Relaxed structures from a DFT study of N on O's site in a stack of amorphous Al2O3 between TiN(001) electrodes with 5.2 more O per nm²

They can include metastable forms and reference structures, such as a clean host or a free molecule. Learned potentials proposed many of the starting structures, and made any amorphous part.

A periodic cell (Al68N66O113Ti65), relaxed in r2SCAN:
312
Lattice="10.79 0 0 0 10.79 0 0.1492 -0.0123 27.499" pbc="T T T"
Ti 8.82 4.165 0.019
N 0.964 0.542 0.129
N 5.143 1.322 0.143
N 9.303 2.178 0.122
N 2.661 2.982 0.141
N 6.793 3.824 0.127
N 0.164 4.613 0.098
Ti 2.301 5.029 0.066
N 4.316 5.467 0.09
N 8.474 6.354 0.105
Ti 10.615 6.851 0.078
Ti 8.055 8.483 0.057
N 7.62 10.464 0.135
N 1.829 7.159 0.233
N 5.934 7.958 0.185
N 10.112 8.844 0.178
N 3.487 9.617 0.199
N 8.867 4.237 2.122
N 9.701 0.105 2.197
Ti 0.974 0.539 2.228
N 3.065 0.92 2.204
Ti 5.139 1.347 2.205
N 7.209 1.751 2.19
Ti 9.293 2.141 2.204
N 0.579 2.58 2.176
Ti 2.678 2.974 2.223
N 4.723 3.404 2.223
Ti 6.769 3.8 2.204
Ti 0.166 4.609 2.191
N 2.241 5.061 2.183
Ti 4.325 5.469 2.237
N 6.379 5.9 2.154
Ti 8.443 6.326 2.188
N 10.537 6.739 2.183
N 3.894 7.556 2.223
Ti 5.919 7.979 2.218
N 8.035 8.405 2.173
N 1.406 9.24 2.22
Ti 3.483 9.644 2.235
N 5.55 10.056 2.204
Ti 7.62 10.492 2.227
Ti 1.858 7.164 2.255
Ti 10.124 8.866 2.254
Ti 9.699 0.101 4.331
N 0.985 0.51 4.329
N 5.142 1.336 4.325
Ti 7.216 1.757 4.335
N 9.289 2.168 4.321
Ti 0.571 2.585 4.34
N 2.649 2.995 4.33
N 6.797 3.827 4.324
Ti 8.874 4.248 4.275
N 0.156 4.658 4.322
Ti 2.229 5.067 4.311
N 4.309 5.483 4.342
Ti 6.387 5.894 4.313
N 8.457 6.319 4.315
Ti 10.528 6.729 4.294
N 1.815 7.147 4.348
N 5.966 7.977 4.33
Ti 8.045 8.395 4.299
N 10.116 8.813 4.347
Ti 1.395 9.223 4.336
N 3.476 9.635 4.337
Ti 5.557 10.054 4.344
N 7.63 10.472 4.333
Ti 3.067 0.921 4.351
Ti 4.728 3.408 4.358
Ti 3.887 7.559 4.368
Ti 0.978 0.489 6.438
Ti 5.144 1.322 6.426
Ti 2.629 2.996 6.431
N 8.877 4.25 6.423
Ti 0.133 4.678 6.442
Ti 8.481 6.337 6.437
N 10.519 6.737 6.446
Ti 5.996 7.989 6.423
Ti 3.473 9.63 6.428
Ti 7.65 10.458 6.435
N 9.707 0.09 6.457
N 3.061 0.918 6.484
N 7.223 1.748 6.472
Ti 9.303 2.167 6.452
N 0.571 2.59 6.486
N 4.722 3.409 6.488
Ti 6.829 3.835 6.452
N 2.221 5.072 6.477
Ti 4.3 5.491 6.46
N 6.39 5.907 6.468
Ti 1.771 7.147 6.457
N 3.892 7.561 6.497
N 8.045 8.399 6.469
Ti 10.101 8.804 6.467
N 1.393 9.219 6.472
N 5.559 10.049 6.473
N 1.022 0.512 8.495
N 5.131 1.328 8.49
N 9.313 2.153 8.482
N 2.645 2.98 8.51
N 6.801 3.819 8.475
N 4.307 5.497 8.514
N 8.435 6.369 8.504
N 1.781 7.135 8.488
N 5.992 7.978 8.509
N 10.088 8.809 8.534
N 3.482 9.626 8.499
N 7.639 10.466 8.541
N 0.152 4.686 8.553
Ti 3.06 0.889 8.702
Ti 7.235 1.7 8.709
Ti 0.601 2.569 8.72
Ti 4.682 3.348 8.666
Ti 6.443 5.958 8.701
Ti 3.903 7.596 8.665
Ti 8.881 4.242 8.83
Ti 2.164 5.104 8.763
Ti 1.406 9.2 8.817
Ti 5.544 10.044 8.754
Ti 9.761 0.106 8.896
Ti 8.002 8.444 8.892
Ti 10.44 6.786 8.986
O 7.151 1.915 10.487
O 4.862 3.618 10.507
O 2.5 5.175 10.53
O 6.246 5.635 10.498
O 3.903 7.32 10.534
O 1.571 9.001 10.521
O 5.507 9.95 10.549
O 10.006 0.171 10.572
O 3.123 0.919 10.611
O 0.601 2.617 10.61
N 8.629 4.189 10.58
O 10.147 6.936 10.7
Al 4.394 5.539 10.789
O 7.88 8.521 10.8
Al 6.771 3.814 10.899
Al 10.011 3.456 11.527
Al 2.628 8.103 11.585
Al 1.996 1.899 11.661
Al 4.37 0.144 11.759
Al 9.242 7.97 11.85
Al 6.828 9.63 11.954
Al 7.329 1.467 12.26
O 2.69 3.382 12.265
Al 1.92 4.994 12.315
Al 10.087 0.093 12.411
O 3.59 9.381 12.365
O 8.257 10.653 12.379
O 5.974 0.317 12.546
O 9.118 2.208 12.46
O 6.371 3.088 12.54
O 0.185 4.54 12.501
O 4.473 5.241 12.531
O 10.43 9.099 12.541
O 1.979 6.793 12.557
O 1.035 0.884 12.709
Al 4.495 3.319 12.73
O 4 1.48 12.951
O 6.044 8.556 13.23
O 8.613 7.767 13.521
Al 4.393 8.758 13.815
Al 9.304 2.447 14.215
Al 10.418 8.34 14.17
O 10.036 0.539 14.27
O 8.955 4.236 14.323
O 1.933 4.953 14.326
Al 4.822 5.638 14.304
Al 10.785 4.64 14.371
Al 1.952 6.856 14.449
O 3.831 7.179 14.4
O 1.469 8.627 14.414
Al 0.977 1.254 14.507
O 4.422 3.862 14.52
O 6.552 6.11 14.513
O 10.708 6.546 14.451
Al 7.118 7.949 14.528
O 0.18 2.831 14.636
Al 4.035 1.046 14.682
O 2.583 1.999 14.922
O 3.844 10.059 14.929
O 7.995 1.592 15.03
Al 2.809 3.69 15.265
Al 7.822 5.138 15.276
O 7.409 9.697 15.317
Al 8.852 10.691 15.42
O 9.873 9.07 15.7
Al 2.269 9.531 15.657
O 1.338 0.176 15.911
O 5.207 1.479 15.931
Al 6.751 2.273 15.987
O 1.523 6.845 16.22
O 6.083 7.958 16.196
O 6.961 3.974 16.274
O 8.681 6.337 16.313
Al 10.537 6.46 16.283
O 10.704 4.721 16.369
O 4.365 5.541 16.508
O 2.352 3.7 17.016
Al 6.899 9.351 16.98
Al 5.457 6.674 17.177
O 2.792 8.817 17.211
O 8.894 0.104 17.262
Al 0.613 3.634 17.514
Al 9.799 9.241 17.487
O 10.808 1.963 17.572
Al 1.321 0.692 17.655
O 6.958 1.901 17.744
O 3.282 0.872 17.822
Al 5.088 1.428 17.826
Al 1.72 7.433 17.83
Al 3.607 4.69 17.884
O 10.517 7.466 17.862
Al 8.277 6.733 18.001
O 8.142 8.507 17.959
O 0.556 9.886 18.043
O 5.663 10.194 18.002
Al 6.862 3.841 18.148
O 6.737 5.855 18.14
O 4.862 3.337 18.175
Al 4.137 9.239 18.218
Al 9.008 1.675 18.275
O 8.721 3.53 18.372
O 2.36 5.894 18.498
O 4.721 7.583 18.509
O 0.376 3.965 19.324
O 9.179 6.155 19.473
O 1.47 0.719 19.561
Al 3.201 1.019 19.619
O 1.437 7.857 19.64
O 5.026 1.266 19.75
Al 9.45 4.402 19.696
O 4.321 5.269 19.798
Al 0.94 9.789 19.794
O 3.727 9.898 19.819
O 6.62 3.785 19.906
Al 10.442 7.422 19.891
O 9.204 1.234 20.042
Al 4.851 3.362 20.14
Al 5.274 6.886 20.109
O 9.991 9.206 20.087
O 3.062 2.77 20.188
Al 2.758 6.283 20.181
Al 5.645 10.306 20.242
O 6.204 8.519 20.382
Al 1.526 3.478 20.623
Al 8.83 10.339 21.009
O 3.752 7.463 21.098
O 7.099 0.16 21.179
O 1.858 5.142 21.208
O 8.912 3.896 21.325
O 6.544 6.199 21.28
O 1.665 9.779 21.431
Al 6.904 4.384 21.533
Al 9.64 2.119 21.647
O 10.636 6.856 21.638
Al 3.388 9.169 21.616
Al 6.971 7.854 21.813
O 0.56 2.672 21.856
O 5.34 3.459 21.926
O 4.891 10.103 21.934
O 8.484 8.704 22.04
O 9.892 0.327 22.255
Al 0.928 5.765 22.532
Al 6.031 0.409 22.678
Al 0.662 10.45 22.739
Al 9.746 7.799 22.865
O 7.284 4.629 23.282
O 4.718 1.379 23.438
O 9.034 2.448 23.396
O 1.634 0.922 23.523
Al 4.499 3.325 23.534
O 2.756 3.531 23.468
O 6.408 7.744 23.509
O 0.228 8.872 23.496
O 3.039 9.43 23.479
Al 1.244 2.713 23.616
Al 9.01 4.319 23.63
O 0.135 4.573 23.607
O 1.999 6.718 23.567
O 9.006 6.453 23.719
O 4.686 5.287 23.794
O 7.329 10.636 23.797
Al 3.304 0.373 23.982
Al 6.283 5.955 23.958
Al 1.827 8.367 24.217
Al 8.529 1.076 24.43
Al 3.235 5.846 24.549
Al 6.95 9.055 24.626
O 0.686 2.873 25.434
O 4.87 3.315 25.402
O 9.715 0.251 25.453
O 9.195 4.528 25.515
Al 0.327 4.76 25.495
Al 8.746 6.474 25.506
O 3.768 7.285 25.506
O 7.446 1.816 25.602
O 6.899 6.021 25.612
O 8.225 8.296 25.612
O 5.667 9.718 25.608
O 3.251 0.76 25.667
O 2.132 5.088 25.694
O 10.627 6.559 25.747
O 1.575 9.093 25.747
Ti 4.885 3.363 27.107
Ti 9.853 0.102 27.206
Ti 3.982 7.54 27.246
Ti 7.329 1.721 27.324
Ti 0.745 2.513 27.263
Ti 5.647 9.999 27.342
Ti 3.233 0.908 27.374
Ti 6.474 5.906 27.456
Ti 1.558 9.261 27.458

A periodic cell (Al68N66O113Ti65), relaxed in r2SCAN:
312
Lattice="10.79 0 0 0 10.79 0 0.1492 -0.0123 27.499" pbc="T T T"
Ti 8.812 4.169 0.027
N 0.959 0.546 0.127
N 5.138 1.326 0.145
N 9.295 2.18 0.124
N 2.657 2.986 0.139
N 6.786 3.827 0.131
N 0.159 4.621 0.099
Ti 2.298 5.032 0.069
N 4.311 5.471 0.089
N 8.469 6.357 0.109
Ti 10.611 6.853 0.082
Ti 8.051 8.487 0.064
N 7.614 10.467 0.137
N 1.823 7.163 0.232
N 5.929 7.962 0.187
N 10.106 8.847 0.18
N 3.482 9.619 0.199
N 8.86 4.241 2.125
N 9.695 0.109 2.198
Ti 0.969 0.542 2.226
N 3.061 0.923 2.2
Ti 5.133 1.351 2.207
N 7.204 1.756 2.194
Ti 9.288 2.147 2.204
N 0.572 2.584 2.163
Ti 2.673 2.978 2.221
N 4.718 3.408 2.225
Ti 6.764 3.804 2.209
Ti 0.161 4.615 2.191
N 2.235 5.065 2.182
Ti 4.319 5.473 2.24
N 6.374 5.904 2.157
Ti 8.438 6.33 2.193
N 10.531 6.743 2.185
N 3.889 7.559 2.221
Ti 5.914 7.984 2.221
N 8.03 8.41 2.176
N 1.4 9.244 2.219
Ti 3.479 9.648 2.237
N 5.545 10.06 2.204
Ti 7.613 10.497 2.232
Ti 1.852 7.169 2.255
Ti 10.118 8.87 2.257
Ti 9.694 0.11 4.332
N 0.979 0.516 4.329
Ti 3.057 0.927 4.344
N 5.136 1.34 4.323
Ti 7.213 1.763 4.341
N 9.284 2.174 4.328
Ti 0.563 2.588 4.317
N 2.641 2.999 4.327
N 6.792 3.832 4.332
Ti 8.869 4.252 4.276
N 0.149 4.662 4.325
Ti 2.221 5.069 4.311
N 4.302 5.487 4.342
Ti 6.381 5.897 4.317
N 8.451 6.323 4.319
Ti 10.522 6.734 4.296
N 1.808 7.152 4.346
N 5.961 7.982 4.33
Ti 8.042 8.401 4.303
N 10.11 8.819 4.349
Ti 1.386 9.228 4.334
N 3.47 9.641 4.334
Ti 5.553 10.061 4.346
N 7.625 10.478 4.335
Ti 4.725 3.414 4.361
Ti 3.879 7.561 4.367
Ti 0.97 0.502 6.447
Ti 5.132 1.325 6.422
Ti 2.602 2.995 6.427
N 8.872 4.255 6.438
Ti 0.115 4.671 6.449
Ti 8.48 6.338 6.44
N 10.512 6.741 6.449
Ti 1.757 7.151 6.448
Ti 5.992 7.997 6.42
Ti 3.465 9.636 6.418
Ti 7.646 10.468 6.433
N 9.701 0.1 6.462
N 3.053 0.921 6.476
N 7.22 1.756 6.477
Ti 9.311 2.182 6.467
N 0.561 2.595 6.455
N 4.715 3.414 6.484
Ti 6.839 3.842 6.463
N 2.208 5.077 6.476
Ti 4.293 5.498 6.458
N 6.384 5.911 6.471
N 3.883 7.567 6.492
N 8.041 8.405 6.476
Ti 10.095 8.812 6.464
N 1.385 9.225 6.468
N 5.554 10.055 6.475
N 1.021 0.5 8.48
N 5.12 1.333 8.48
N 9.303 2.173 8.509
N 2.652 2.986 8.476
N 6.805 3.826 8.499
N 4.284 5.503 8.505
N 8.433 6.373 8.514
N 1.767 7.14 8.482
N 5.985 7.989 8.505
N 10.082 8.817 8.538
N 3.477 9.632 8.498
N 7.639 10.476 8.541
Ti 4.645 3.34 8.626
N 0.135 4.691 8.576
Ti 3.891 7.612 8.644
Ti 3.058 0.877 8.703
Ti 7.24 1.706 8.695
Ti 2.14 5.12 8.733
Ti 6.438 5.975 8.688
Ti 5.544 10.05 8.741
Ti 1.396 9.204 8.816
Ti 9.763 0.115 8.898
Ti 0.606 2.578 8.862
Ti 8.873 4.256 8.924
Ti 8.004 8.456 8.878
Ti 10.436 6.792 8.987
O 7.118 1.92 10.477
O 4.806 3.615 10.487
O 2.472 5.186 10.513
O 6.185 5.658 10.466
O 3.88 7.335 10.514
O 1.561 9.003 10.524
O 10.028 0.176 10.573
O 3.167 0.887 10.601
O 0.84 2.506 10.562
O 5.54 9.965 10.554
N 8.506 4.315 10.672
Al 4.35 5.549 10.726
O 10.154 6.935 10.715
Al 6.667 3.802 10.816
O 7.895 8.54 10.799
Al 2.625 8.105 11.579
Al 4.396 0.125 11.739
Al 2.091 1.87 11.721
Al 9.259 7.999 11.836
Al 6.846 9.651 11.944
Al 7.314 1.49 12.24
Al 9.396 3.997 12.186
O 2.686 3.414 12.301
Al 1.894 5.003 12.264
Al 10.126 0.088 12.394
O 3.602 9.373 12.361
O 8.274 10.683 12.369
O 9.009 2.284 12.521
O 6.335 3.11 12.507
O 4.471 5.265 12.472
O 5.973 0.33 12.582
O 0.181 4.596 12.558
O 1.991 6.791 12.57
O 10.451 9.105 12.555
O 1.063 0.877 12.746
Al 4.483 3.349 12.697
O 3.948 1.473 12.911
O 6.065 8.565 13.222
O 8.64 7.756 13.514
Al 4.413 8.767 13.806
O 8.961 4.279 14.099
Al 4.864 5.662 14.181
Al 10.443 8.331 14.175
O 10.041 0.544 14.276
Al 9.335 2.322 14.253
Al 0.111 4.638 14.439
O 1.971 4.954 14.379
O 3.867 7.178 14.396
O 1.492 8.62 14.43
Al 1.021 1.281 14.519
O 4.482 3.902 14.489
O 6.584 6.106 14.451
O 10.728 6.541 14.469
Al 1.988 6.852 14.463
Al 7.139 7.951 14.511
Al 4.038 1.06 14.658
O 0.159 2.831 14.672
O 2.615 2.058 14.937
O 3.857 10.071 14.919
O 8.023 1.57 15.109
Al 7.848 5.141 15.214
Al 2.916 3.745 15.329
O 7.423 9.676 15.323
Al 8.871 10.661 15.448
O 9.894 9.065 15.71
Al 2.291 9.54 15.66
O 1.368 0.194 15.906
O 5.202 1.495 15.917
Al 6.75 2.271 15.995
O 7.035 3.966 16.23
O 1.534 6.837 16.237
O 6.09 7.917 16.176
O 8.692 6.32 16.282
Al 10.549 6.468 16.29
O 10.688 4.71 16.36
O 4.327 5.501 16.552
Al 6.887 9.314 16.973
O 2.352 3.7 17.058
Al 5.442 6.64 17.162
O 2.812 8.811 17.207
O 8.909 0.085 17.286
Al 0.614 3.627 17.526
Al 9.803 9.229 17.513
O 10.81 1.956 17.568
Al 1.332 0.691 17.657
O 6.95 1.905 17.746
O 3.284 0.875 17.825
Al 5.086 1.423 17.823
Al 1.724 7.441 17.841
O 10.514 7.457 17.864
O 8.136 8.479 17.945
Al 3.599 4.687 17.954
Al 8.275 6.706 17.98
O 0.58 9.873 18.029
O 5.661 10.187 17.975
Al 6.871 3.84 18.143
O 6.741 5.82 18.104
O 4.87 3.327 18.179
Al 4.15 9.226 18.224
Al 9.014 1.666 18.281
O 8.729 3.522 18.368
O 2.339 5.901 18.526
O 4.741 7.571 18.503
O 0.376 3.956 19.331
O 9.175 6.143 19.461
O 1.468 0.716 19.558
Al 3.2 1.015 19.622
O 1.426 7.868 19.646
Al 9.448 4.391 19.701
O 5.028 1.259 19.752
O 4.311 5.261 19.797
Al 0.939 9.786 19.793
O 3.732 9.893 19.819
O 6.625 3.783 19.904
Al 10.431 7.417 19.895
O 9.2 1.232 20.044
Al 4.865 3.335 20.146
Al 5.266 6.886 20.116
O 9.977 9.208 20.053
O 3.064 2.767 20.188
Al 2.745 6.281 20.202
Al 5.642 10.304 20.263
O 6.198 8.52 20.387
Al 1.526 3.47 20.639
Al 8.827 10.337 21.008
O 3.747 7.464 21.099
O 7.096 0.159 21.189
O 1.85 5.136 21.221
O 8.906 3.887 21.323
O 6.543 6.196 21.267
O 1.661 9.782 21.431
Al 6.909 4.381 21.535
O 10.628 6.854 21.637
Al 3.381 9.17 21.628
Al 9.637 2.115 21.656
Al 6.973 7.849 21.814
O 0.555 2.666 21.864
O 5.346 3.45 21.928
O 4.886 10.102 21.943
O 8.489 8.697 22.026
O 9.893 0.319 22.248
Al 0.916 5.762 22.543
Al 6.029 0.405 22.694
Al 0.661 10.446 22.747
Al 9.743 7.798 22.873
O 7.282 4.633 23.282
O 4.715 1.376 23.443
O 9.024 2.442 23.399
O 1.629 0.918 23.531
Al 4.496 3.322 23.539
O 2.753 3.517 23.458
O 6.409 7.741 23.508
O 0.228 8.866 23.497
O 3.033 9.429 23.481
Al 1.239 2.709 23.632
O 10.916 4.569 23.613
O 1.995 6.718 23.566
Al 9.003 4.314 23.65
O 9.002 6.455 23.723
O 4.678 5.29 23.79
O 7.33 10.629 23.803
Al 3.299 0.373 23.992
Al 6.277 5.952 23.968
Al 1.827 8.362 24.231
Al 8.52 1.075 24.444
Al 3.232 5.854 24.555
Al 6.943 9.05 24.635
O 0.681 2.875 25.441
O 4.867 3.321 25.401
O 9.71 0.251 25.455
O 9.188 4.528 25.52
Al 0.323 4.758 25.506
Al 8.742 6.476 25.514
O 3.754 7.297 25.503
O 7.434 1.819 25.605
O 6.895 6.022 25.616
O 8.222 8.296 25.615
O 5.659 9.717 25.608
O 3.25 0.764 25.672
O 2.129 5.088 25.692
O 10.623 6.559 25.748
O 1.566 9.104 25.75
Ti 4.882 3.367 27.108
Ti 9.847 0.106 27.211
Ti 7.323 1.724 27.33
Ti 0.74 2.515 27.281
Ti 3.975 7.546 27.25
Ti 5.641 10.001 27.345
Ti 3.229 0.913 27.38
Ti 6.467 5.91 27.465
Ti 1.552 9.265 27.463
